Relaxed structures from a DFT study of these cases:
- Cl on S's site with added H near the interface of amorphous HfO2 on monolayer MoS2
- Cl on S's site near the interface of amorphous HfO2 on monolayer MoS2

They can include metastable forms and reference structures, such as a clean host or a free molecule. Learned potentials proposed many of the starting structures, and made any amorphous part.

A periodic cell (H9Hf46Mo16O96S32, charge -1), relaxed in r2SCAN+rVV10:
199
Lattice="12.6898 0 0 0 10.9897 0 0 0 19.6023" pbc="T T T"
S 9.42 9.68 1.444
S 1.511 1.458 1.531
S 7.774 1.462 1.533
S 11.043 1.472 1.47
S 9.393 4.154 1.541
S 12.607 4.183 1.518
S 1.506 6.937 1.523
S 7.798 6.931 1.507
S 11.002 6.898 1.467
S 3.098 9.716 1.543
S 12.629 9.693 1.464
S 4.662 1.463 1.597
S 3.08 4.201 1.586
S 6.23 4.181 1.579
S 4.637 6.981 1.591
S 6.228 9.74 1.586
Mo 9.433 0.534 2.93
Mo 12.588 0.525 3.047
Mo 9.4 6.02 3.048
Mo 11.02 8.76 2.987
Mo 3.055 0.541 3.121
Mo 1.479 3.28 3.113
Mo 7.804 3.252 3.146
Mo 11.01 3.268 3.073
Mo 3.066 6.037 3.126
Mo 6.237 6.041 3.102
Mo 12.592 6.023 3.058
Mo 1.494 8.775 3.062
Mo 4.654 8.802 3.135
Mo 7.836 8.774 3.052
Mo 6.251 0.573 3.182
Mo 4.646 3.292 3.152
S 9.442 9.712 4.517
S 1.426 1.432 4.641
S 10.929 1.412 4.593
S 9.431 4.209 4.642
S 12.568 4.209 4.637
S 1.462 6.957 4.645
S 7.849 6.961 4.623
S 10.98 6.955 4.566
S 12.576 9.668 4.569
S 4.621 1.458 4.708
S 3.054 4.211 4.7
S 6.242 4.231 4.683
S 4.662 6.958 4.679
S 3.041 9.692 4.669
S 6.28 9.677 4.682
S 7.711 1.536 4.889
H 6.759 2.083 5.854
H 8.989 10.09 6.651
H 11.296 7.437 6.873
H 8.976 3.4 7.145
O 2.447 2.041 7.252
O 9.1 10.747 7.349
O 11.854 10.652 7.27
O 12.006 2.568 7.364
H 6.235 5.425 7.401
O 12.121 7.507 7.372
Hf 10.668 1.18 7.502
O 6.65 6.292 7.544
O 1.528 4.749 7.619
O 3.584 6.608 7.626
O 5.264 3.869 7.792
O 4.253 9.777 7.828
O 8.902 2.809 7.916
O 1.854 9.762 7.977
Hf 3.045 0.503 8.324
O 5.106 1.073 8.27
Hf 3.53 4.715 8.259
Hf 0.983 2.84 8.357
O 10.967 4.975 8.355
Hf 12.607 9.281 8.41
O 7.507 8.952 8.483
Hf 6.534 2.577 8.627
Hf 0.047 5.811 8.569
Hf 3.202 8.202 8.643
Hf 5.926 10.194 8.844
O 1.248 7.492 9.08
O 7.445 0.656 9.234
O 0.987 1.092 9.304
Hf 7.145 7.02 9.256
O 10.402 0.714 9.415
O 9.056 6.412 9.425
O 10.655 8.832 9.415
Hf 9.049 10.043 9.391
O 2.928 3.187 9.589
O 7.417 4.389 9.55
Hf 9.551 4.379 9.607
O 5.239 8.062 9.579
O 0.547 4.247 9.921
O 3.631 5.552 10.148
O 3.114 0.165 10.328
O 12.132 6.531 10.448
O 0.389 9.687 10.369
O 5.901 2.52 10.507
O 11.074 3.177 10.582
O 3.007 8.28 10.779
O 5.738 10.555 10.779
Hf 10.156 7.337 10.941
O 8.388 8.522 10.851
O 8.51 2.638 11.001
O 6.446 6.206 11.094
Hf 1.114 0.503 11.198
Hf 0.822 7.916 11.185
Hf 10.26 1.547 11.305
Hf 4.564 6.945 11.307
O 8.824 10.915 11.305
Hf 7.054 1.051 11.414
Hf 2.868 3.995 11.435
O 10.199 5.322 11.384
Hf 6.786 4.143 11.544
Hf 12.141 4.663 11.64
Hf 3.983 10.164 11.856
O 1.45 5.442 11.97
O 1.732 2.291 12.094
O 11.585 8.248 12.133
O 11.992 0.744 12.197
O 4.82 4.252 12.264
O 5.192 8.584 12.488
O 2.022 10.231 12.499
Hf 8.206 9.284 12.761
O 6.803 2.421 13.029
O 8.141 4.665 13.025
O 9.229 7.38 12.991
O 1.456 7.879 13.046
O 4.482 0.594 13.062
O 3.704 6.545 13.149
O 7.086 10.871 13.178
O 9.757 1.682 13.29
O 12.259 3.571 13.371
O 9.902 9.822 13.519
O 2.727 4.02 13.679
O 12.144 6.145 13.659
Hf 1.736 6.067 13.999
Hf 11.127 0.348 14.139
Hf 1.273 2.586 14.143
Hf 11.007 7.932 14.066
O 5.973 5.948 14.186
Hf 8.486 3.004 14.277
Hf 4.984 7.746 14.342
Hf 4.589 4.464 14.438
Hf 8.009 6.274 14.389
O 7.144 8.307 14.397
Hf 1.555 9.445 14.393
Hf 5.851 0.871 14.453
O 12.205 9.58 14.552
O 1.66 0.531 14.67
O 3.508 9.085 14.848
O 4.738 2.494 15.119
O 9.951 6.159 15.135
Hf 11.519 4.77 15.178
O 12.395 1.75 15.346
O 0.889 4.556 15.329
O 1.311 7.526 15.39
O 7.479 1.778 15.535
O 10.138 3.259 15.456
O 7.761 4.516 15.501
O 3.387 5.819 15.477
O 5.662 10.285 15.671
O 10.134 0.524 15.811
O 9.876 8.7 15.874
O 2.212 2.587 16.106
O 11.939 6.541 16.421
O 5.202 7.784 16.369
O 7.806 6.91 16.466
O 5.24 4.494 16.583
Hf 7.043 8.874 16.607
Hf 1.231 0.71 16.718
O 1.593 9.667 16.652
Hf 3.857 9.507 16.858
Hf 11.174 2.077 17.041
Hf 4.184 2.459 17.086
Hf 10.119 7.103 17.111
O 11.783 4.077 17.16
O 8.03 10.522 17.15
O 3.296 0.523 17.289
Hf 1.175 3.977 17.299
Hf 7.159 5.055 17.326
Hf 0.772 7.725 17.257
O 12.024 0.112 17.402
Hf 3.758 5.984 17.448
Hf 10.206 10.177 17.364
Hf 7.695 1.541 17.511
O 1.576 5.919 17.847
O 3.018 7.907 17.801
O 5.749 1.574 17.899
O 11.544 8.463 17.932
O 0.495 2.202 18.008
O 3.199 3.994 18.041
O 7.801 3.424 18.123
O 9.699 1.254 18.19
O 9.118 5.651 18.223
O 8.87 8.495 18.23
O 5.609 9.403 18.154
O 5.625 6.051 18.509
H 5.809 10.229 18.616
H 9.485 4.893 18.694
H 5.775 6.781 19.122
H 8.745 8.358 19.176

A periodic cell (H9Hf46Mo16O96S32, net moment 1 μB), relaxed in r2SCAN+rVV10:
199
Lattice="12.6898 0 0 0 10.9897 0 0 0 19.6023" pbc="T T T"
S 1.421 1.427 1.53
S 7.719 1.431 1.549
S 10.954 1.442 1.496
S 9.325 4.145 1.536
S 6.148 4.165 1.547
S 12.52 4.155 1.523
S 1.419 6.909 1.517
S 7.724 6.916 1.506
S 10.926 6.885 1.473
S 3.009 9.682 1.531
S 9.341 9.667 1.472
S 12.54 9.67 1.473
S 4.568 1.431 1.563
S 2.988 4.169 1.569
S 4.551 6.942 1.568
S 6.145 9.696 1.567
Mo 9.366 0.499 2.992
Mo 9.326 6.002 3.05
Mo 10.943 8.734 3.006
Mo 2.976 0.51 3.109
Mo 6.146 0.521 3.138
Mo 12.514 0.497 3.061
Mo 1.399 3.248 3.11
Mo 4.569 3.261 3.121
Mo 7.73 3.263 3.114
Mo 10.923 3.259 3.09
Mo 2.984 6.005 3.112
Mo 6.155 6.014 3.088
Mo 12.511 5.997 3.061
Mo 1.412 8.745 3.06
Mo 4.572 8.764 3.116
Mo 7.742 8.752 3.063
S 9.362 9.654 4.545
S 1.364 1.403 4.645
S 10.891 1.403 4.615
S 9.341 4.195 4.641
S 12.499 4.188 4.644
S 1.389 6.925 4.642
S 7.759 6.932 4.622
S 10.908 6.924 4.58
S 12.506 9.637 4.583
S 4.542 1.427 4.679
S 2.985 4.177 4.683
S 6.157 4.207 4.657
S 4.579 6.925 4.663
S 2.966 9.659 4.658
S 6.179 9.653 4.671
S 7.654 1.487 4.794
H 6.759 1.959 5.77
H 9.028 10.107 6.674
H 11.23 7.434 6.985
O 2.471 2.036 7.226
H 9.004 3.421 7.16
O 12.041 2.573 7.337
O 11.866 10.653 7.262
O 9.112 10.793 7.347
H 6.271 5.424 7.427
O 12.11 7.509 7.374
Hf 10.702 1.191 7.54
O 6.685 6.297 7.548
O 1.566 4.76 7.611
O 3.616 6.617 7.621
O 5.304 3.868 7.782
O 4.282 9.79 7.819
O 8.917 2.807 7.911
O 1.878 9.775 7.962
Hf 3.073 0.511 8.319
O 5.146 1.085 8.255
Hf 1.017 2.849 8.343
Hf 3.569 4.724 8.263
O 10.988 4.979 8.348
Hf 12.633 9.285 8.407
O 7.538 8.97 8.478
Hf 0.074 5.814 8.568
Hf 3.229 8.214 8.635
Hf 6.566 2.589 8.67
Hf 5.953 10.204 8.849
O 1.271 7.505 9.059
O 7.473 0.671 9.248
O 1.014 1.103 9.295
Hf 7.176 7.036 9.262
O 10.442 0.714 9.438
O 9.086 6.425 9.426
O 10.678 8.844 9.409
Hf 9.073 10.056 9.404
O 2.954 3.192 9.577
O 7.445 4.4 9.562
Hf 9.581 4.394 9.618
O 5.269 8.079 9.574
O 0.564 4.251 9.905
O 3.676 5.55 10.148
O 3.143 0.172 10.321
O 12.166 6.541 10.445
O 0.416 9.697 10.36
O 5.917 2.533 10.529
O 11.097 3.186 10.584
O 3.031 8.285 10.766
O 8.416 8.534 10.85
O 5.766 10.568 10.783
Hf 10.188 7.349 10.942
O 8.532 2.646 11.008
O 6.475 6.222 11.097
Hf 1.14 0.514 11.192
Hf 0.853 7.927 11.179
Hf 10.287 1.56 11.322
Hf 4.591 6.961 11.303
O 8.852 10.926 11.314
Hf 7.079 1.059 11.433
Hf 2.91 3.993 11.437
O 10.232 5.335 11.384
Hf 6.818 4.159 11.56
Hf 12.176 4.67 11.639
Hf 4.012 10.181 11.859
O 1.488 5.435 11.962
O 1.766 2.297 12.089
O 11.618 8.259 12.131
O 12.024 0.753 12.201
O 4.854 4.258 12.274
O 5.215 8.597 12.488
O 2.048 10.24 12.492
Hf 8.24 9.294 12.765
O 6.835 2.434 13.042
O 8.178 4.676 13.032
O 9.26 7.391 12.99
O 1.487 7.884 13.038
O 4.519 0.615 13.055
O 3.735 6.552 13.145
O 7.119 10.879 13.188
O 9.789 1.69 13.302
O 12.29 3.574 13.369
O 9.937 9.829 13.523
O 12.178 6.147 13.646
O 2.763 4.022 13.679
Hf 1.771 6.071 13.991
Hf 11.164 0.353 14.143
Hf 1.308 2.591 14.142
Hf 11.043 7.938 14.063
O 6.006 5.953 14.191
Hf 8.52 3.016 14.285
Hf 5.013 7.75 14.339
Hf 4.623 4.467 14.443
Hf 8.04 6.285 14.392
O 7.173 8.318 14.396
Hf 1.589 9.451 14.387
Hf 5.881 0.885 14.457
O 12.238 9.584 14.559
O 1.693 0.538 14.669
O 3.544 9.1 14.842
O 4.771 2.503 15.133
O 9.982 6.166 15.132
Hf 11.553 4.778 15.171
O 0.923 4.562 15.324
O 12.43 1.758 15.351
O 1.357 7.532 15.383
O 7.509 1.789 15.541
O 10.172 3.269 15.464
O 7.796 4.527 15.51
O 3.422 5.824 15.476
O 5.695 10.301 15.676
O 10.167 0.535 15.816
O 9.902 8.712 15.878
O 2.248 2.593 16.109
O 11.974 6.561 16.398
O 5.235 7.798 16.366
O 7.837 6.925 16.471
O 5.274 4.503 16.601
Hf 7.076 8.891 16.594
O 1.627 9.675 16.649
Hf 1.263 0.718 16.719
Hf 3.887 9.514 16.852
Hf 11.209 2.09 17.041
Hf 4.217 2.462 17.097
Hf 10.153 7.11 17.105
O 11.817 4.093 17.16
Hf 0.807 7.733 17.247
O 8.063 10.533 17.168
O 3.327 0.53 17.299
Hf 1.209 3.986 17.293
Hf 7.185 5.069 17.328
O 12.056 0.121 17.412
Hf 3.79 5.991 17.446
Hf 10.241 10.185 17.36
Hf 7.73 1.556 17.511
O 1.608 5.928 17.847
O 3.054 7.916 17.805
O 5.784 1.574 17.919
O 11.581 8.464 17.935
O 0.527 2.215 18.013
O 7.817 3.439 18.146
O 3.233 4.002 18.051
O 9.731 1.277 18.198
O 9.156 5.66 18.227
O 8.915 8.5 18.238
O 5.644 9.423 18.152
O 5.659 6.097 18.515
H 9.531 4.872 18.637
H 5.841 10.283 18.553
H 5.819 6.912 19.006
H 8.782 8.329 19.176

A periodic cell (H9Hf46Mo16O96S32, charge +1), relaxed in r2SCAN+rVV10:
199
Lattice="12.6898 0 0 0 10.9897 0 0 0 19.6023" pbc="T T T"
S 10.872 6.923 1.449
S 12.473 9.696 1.445
S 1.352 1.443 1.49
S 7.684 1.448 1.476
S 4.519 1.453 1.492
S 10.874 1.455 1.501
S 2.937 4.198 1.513
S 6.1 4.19 1.488
S 9.291 4.174 1.492
S 12.461 4.184 1.48
S 1.361 6.938 1.475
S 7.683 6.937 1.469
S 4.505 6.957 1.516
S 2.955 9.695 1.476
S 6.103 9.702 1.511
S 9.286 9.718 1.476
Mo 2.943 0.526 3.044
Mo 9.273 0.541 3.039
Mo 12.447 0.51 3.04
Mo 7.693 3.279 3.037
Mo 6.107 6.028 3.042
Mo 9.277 6.024 3.018
Mo 12.459 6.024 3.026
Mo 1.359 8.772 3.02
Mo 7.692 8.769 3.027
Mo 10.887 8.764 2.993
Mo 6.108 0.537 3.056
Mo 1.349 3.284 3.052
Mo 4.525 3.28 3.058
Mo 10.877 3.284 3.06
Mo 2.936 6.031 3.061
Mo 4.524 8.781 3.061
S 9.298 9.66 4.54
S 1.33 1.427 4.564
S 4.522 1.445 4.613
S 10.849 1.436 4.609
S 7.69 1.455 4.606
S 2.944 4.202 4.621
S 6.118 4.202 4.602
S 9.277 4.207 4.598
S 12.459 4.213 4.607
S 1.346 6.95 4.598
S 4.532 6.945 4.614
S 7.701 6.945 4.585
S 10.857 6.942 4.555
S 2.929 9.685 4.604
S 6.124 9.687 4.615
S 12.46 9.655 4.561
H 2.187 1.973 6.332
H 9.017 10.099 6.682
H 11.276 7.453 6.929
O 2.51 2.124 7.237
H 9.031 3.407 7.156
O 11.904 10.666 7.252
O 12.104 2.544 7.38
H 6.288 5.418 7.412
O 12.141 7.524 7.352
O 9.154 10.776 7.355
Hf 10.718 1.192 7.541
O 6.704 6.288 7.544
O 1.558 4.731 7.649
O 3.615 6.603 7.632
O 5.307 3.853 7.792
O 8.969 2.802 7.916
O 4.29 9.802 7.867
O 1.908 9.801 7.988
O 5.144 1.08 8.287
Hf 3.58 4.715 8.272
Hf 3.114 0.487 8.412
O 11.034 4.968 8.357
Hf 12.646 9.298 8.409
Hf 0.95 2.911 8.535
O 7.565 8.962 8.484
Hf 0.084 5.859 8.564
Hf 3.247 8.205 8.649
Hf 6.59 2.585 8.667
Hf 5.986 10.193 8.87
O 1.283 7.531 9.058
O 7.492 0.663 9.246
O 1.089 1.088 9.305
Hf 7.205 7.021 9.256
O 10.478 0.711 9.438
O 9.118 6.412 9.423
O 10.712 8.84 9.405
Hf 9.105 10.048 9.408
O 2.948 3.14 9.564
O 7.478 4.381 9.554
Hf 9.612 4.383 9.624
O 5.293 8.061 9.572
O 0.578 4.294 9.957
O 3.698 5.504 10.158
O 3.188 0.143 10.357
O 0.431 9.707 10.362
O 5.951 2.524 10.529
O 12.192 6.551 10.453
O 11.147 3.178 10.591
O 3.055 8.256 10.77
O 5.795 10.552 10.8
Hf 10.212 7.343 10.948
O 8.447 8.527 10.851
O 8.571 2.642 11.01
O 6.503 6.202 11.088
Hf 1.163 0.486 11.226
Hf 0.869 7.942 11.189
Hf 10.319 1.554 11.331
Hf 4.619 6.936 11.303
O 8.885 10.921 11.314
Hf 7.114 1.052 11.438
O 10.251 5.329 11.389
Hf 2.949 3.962 11.466
Hf 6.853 4.148 11.564
Hf 12.188 4.686 11.701
Hf 4.06 10.151 11.906
O 1.523 5.391 11.99
O 1.796 2.275 12.092
O 11.638 8.261 12.137
O 12.054 0.737 12.21
O 4.889 4.238 12.28
O 5.258 8.564 12.488
O 2.073 10.203 12.493
Hf 8.264 9.277 12.77
O 6.867 2.42 13.044
O 8.212 4.66 13.036
O 9.287 7.376 12.992
O 1.5 7.857 13.045
O 4.541 0.602 13.076
O 3.76 6.535 13.137
O 7.144 10.864 13.187
O 9.818 1.676 13.307
O 12.309 3.541 13.384
O 9.957 9.814 13.534
O 12.185 6.112 13.62
O 2.808 3.987 13.686
Hf 1.815 6.05 13.999
Hf 11.066 7.923 14.072
Hf 11.186 0.336 14.156
Hf 1.337 2.568 14.156
O 6.038 5.928 14.185
Hf 8.551 3.002 14.295
Hf 5.041 7.717 14.344
Hf 8.07 6.268 14.397
O 7.199 8.299 14.398
Hf 1.612 9.425 14.399
Hf 5.92 0.868 14.47
Hf 4.665 4.436 14.457
O 12.263 9.566 14.564
O 1.718 0.516 14.669
O 3.579 9.087 14.825
O 4.807 2.478 15.148
O 10.01 6.147 15.135
Hf 11.58 4.759 15.179
O 0.955 4.544 15.321
O 12.46 1.738 15.362
O 1.393 7.509 15.386
O 7.543 1.77 15.548
O 10.201 3.252 15.475
O 7.821 4.51 15.514
O 3.465 5.81 15.47
O 5.727 10.284 15.68
O 10.196 0.518 15.828
O 9.932 8.695 15.884
O 2.277 2.571 16.113
O 12.005 6.552 16.381
O 5.263 7.778 16.365
O 7.866 6.91 16.475
O 5.305 4.485 16.606
Hf 7.108 8.875 16.593
O 1.656 9.653 16.644
Hf 1.29 0.698 16.724
Hf 3.917 9.494 16.847
Hf 11.239 2.074 17.052
Hf 4.248 2.434 17.11
Hf 10.186 7.092 17.107
O 11.85 4.081 17.165
O 8.096 10.512 17.176
O 3.355 0.507 17.304
Hf 1.241 3.967 17.295
Hf 7.216 5.053 17.333
Hf 0.839 7.713 17.251
O 12.088 0.102 17.423
Hf 3.823 5.974 17.447
Hf 10.272 10.166 17.371
Hf 7.764 1.537 17.521
O 1.639 5.908 17.847
O 3.085 7.898 17.802
O 5.816 1.547 17.929
O 11.619 8.44 17.941
O 0.556 2.199 18.019
O 3.265 3.982 18.051
O 5.671 9.407 18.144
O 9.763 1.258 18.208
O 7.842 3.421 18.153
O 9.189 5.639 18.223
O 8.957 8.482 18.25
O 5.69 6.094 18.511
H 5.867 10.274 18.532
H 9.568 4.847 18.623
H 5.851 6.93 18.968
H 8.817 8.277 19.18

A periodic cell (H9Hf46Mo16O96S32, charge +1), relaxed in r2SCAN+rVV10:
199
Lattice="12.6898 0 0 0 10.9897 0 0 0 19.6023" pbc="T T T"
S 1.325 1.383 1.501
S 4.488 1.39 1.505
S 7.66 1.388 1.483
S 10.851 1.397 1.514
S 2.905 4.135 1.526
S 6.074 4.134 1.489
S 9.269 4.12 1.495
S 12.44 4.124 1.494
S 1.337 6.88 1.489
S 4.474 6.899 1.524
S 7.66 6.884 1.476
S 10.851 6.868 1.461
S 2.925 9.64 1.493
S 6.076 9.642 1.521
S 12.45 9.638 1.462
S 9.262 9.66 1.494
Mo 7.668 3.223 3.039
Mo 6.082 5.971 3.045
Mo 9.253 5.968 3.025
Mo 12.437 5.965 3.039
Mo 1.333 8.712 3.037
Mo 7.667 8.712 3.039
Mo 10.863 8.707 3.008
Mo 2.905 0.47 3.063
Mo 6.084 0.477 3.064
Mo 9.248 0.485 3.051
Mo 12.428 0.456 3.054
Mo 1.32 3.212 3.071
Mo 4.502 3.221 3.062
Mo 10.851 3.228 3.067
Mo 2.91 5.972 3.073
Mo 4.498 8.723 3.073
S 1.296 1.363 4.603
S 4.497 1.387 4.618
S 7.665 1.402 4.613
S 10.827 1.384 4.619
S 2.921 4.136 4.628
S 6.095 4.145 4.604
S 9.249 4.151 4.603
S 12.432 4.154 4.619
S 1.322 6.889 4.612
S 4.51 6.885 4.621
S 7.676 6.885 4.591
S 10.832 6.882 4.567
S 2.903 9.626 4.62
S 6.098 9.63 4.626
S 9.271 9.604 4.555
S 12.435 9.6 4.576
H 3.014 2.42 6.465
H 9.018 10.114 6.677
H 11.284 7.449 6.919
H 9.029 3.414 7.147
O 2.49 2.043 7.181
O 12.149 7.53 7.341
O 11.926 10.693 7.258
O 12.082 2.59 7.408
H 6.292 5.43 7.398
O 9.167 10.786 7.353
Hf 10.725 1.209 7.54
O 1.608 4.745 7.63
O 6.686 6.304 7.551
O 3.636 6.641 7.626
O 5.283 3.851 7.78
O 8.967 2.817 7.913
O 4.305 9.796 7.852
O 1.915 9.779 7.975
O 5.142 1.087 8.262
Hf 3.606 4.777 8.313
O 11.02 5.009 8.337
Hf 3.12 0.461 8.38
Hf 12.646 9.301 8.394
Hf 0.994 2.926 8.476
O 7.571 8.977 8.477
Hf 0.089 5.859 8.555
Hf 6.587 2.594 8.664
Hf 3.252 8.22 8.659
Hf 5.993 10.205 8.865
O 1.293 7.524 9.06
O 7.49 0.681 9.236
O 1.139 1.108 9.26
Hf 7.208 7.038 9.256
O 10.481 0.721 9.435
O 9.115 6.429 9.421
O 10.717 8.85 9.395
Hf 9.111 10.061 9.402
O 7.472 4.395 9.542
O 2.957 3.202 9.577
Hf 9.613 4.401 9.606
O 5.306 8.088 9.582
O 0.549 4.285 9.908
O 3.72 5.549 10.185
O 3.199 0.144 10.336
O 0.442 9.725 10.342
O 12.197 6.558 10.441
O 5.946 2.538 10.523
O 11.131 3.196 10.586
O 3.063 8.28 10.777
O 8.453 8.543 10.847
O 5.8 10.569 10.795
Hf 10.217 7.354 10.943
O 8.563 2.656 11.004
O 6.517 6.22 11.092
Hf 1.175 0.51 11.197
Hf 0.871 7.957 11.179
Hf 10.317 1.569 11.323
Hf 4.641 6.977 11.317
O 8.882 10.937 11.307
Hf 7.113 1.067 11.436
O 10.256 5.344 11.38
Hf 2.977 3.979 11.478
Hf 6.865 4.161 11.561
Hf 12.193 4.691 11.678
Hf 4.063 10.176 11.902
O 1.528 5.392 11.97
O 1.813 2.29 12.084
O 11.647 8.275 12.124
O 12.065 0.757 12.188
O 4.91 4.249 12.293
O 5.268 8.598 12.499
O 2.073 10.237 12.482
Hf 8.272 9.296 12.767
O 6.877 2.434 13.042
O 8.218 4.676 13.033
O 9.296 7.393 12.987
O 1.51 7.876 13.032
O 4.553 0.632 13.065
O 3.768 6.556 13.138
O 7.151 10.881 13.186
O 9.826 1.693 13.3
O 12.319 3.557 13.37
O 9.97 9.832 13.521
O 12.196 6.13 13.612
O 2.819 4.006 13.689
Hf 1.82 6.068 13.989
Hf 11.199 0.355 14.142
Hf 1.347 2.584 14.147
Hf 11.075 7.939 14.064
O 6.045 5.951 14.188
Hf 8.558 3.019 14.292
Hf 8.078 6.286 14.394
Hf 5.05 7.741 14.351
O 7.21 8.317 14.399
Hf 1.619 9.445 14.389
Hf 5.928 0.886 14.468
Hf 4.676 4.457 14.464
O 12.272 9.584 14.553
O 1.728 0.534 14.664
O 3.583 9.107 14.823
O 10.018 6.162 15.128
O 4.816 2.496 15.15
Hf 11.589 4.775 15.167
O 0.962 4.562 15.311
O 12.469 1.756 15.352
O 1.401 7.527 15.374
O 7.55 1.788 15.546
O 10.21 3.268 15.466
O 7.827 4.526 15.511
O 3.47 5.83 15.471
O 5.731 10.297 15.672
O 10.208 0.533 15.813
O 9.944 8.709 15.872
O 2.285 2.589 16.108
O 12.013 6.571 16.369
O 5.269 7.797 16.369
O 7.876 6.927 16.472
O 5.312 4.505 16.606
Hf 7.115 8.893 16.594
O 1.661 9.671 16.636
Hf 1.297 0.716 16.718
Hf 3.921 9.514 16.845
Hf 11.247 2.093 17.041
Hf 4.253 2.452 17.11
Hf 10.194 7.107 17.1
O 11.857 4.099 17.155
Hf 0.846 7.731 17.241
O 8.105 10.532 17.163
O 3.36 0.525 17.302
Hf 1.248 3.986 17.287
Hf 7.224 5.072 17.332
O 12.095 0.12 17.414
Hf 3.829 5.993 17.447
Hf 10.281 10.183 17.355
Hf 7.769 1.554 17.519
O 1.644 5.927 17.839
O 3.088 7.918 17.799
O 5.821 1.561 17.928
O 11.625 8.455 17.932
O 0.562 2.218 18.011
O 3.27 4.002 18.049
O 5.677 9.438 18.14
O 9.77 1.278 18.196
O 7.845 3.438 18.152
O 9.199 5.654 18.219
O 8.963 8.501 18.238
O 5.699 6.11 18.51
H 5.869 10.308 18.522
H 9.577 4.866 18.626
H 5.862 6.937 18.979
H 8.828 8.322 19.174
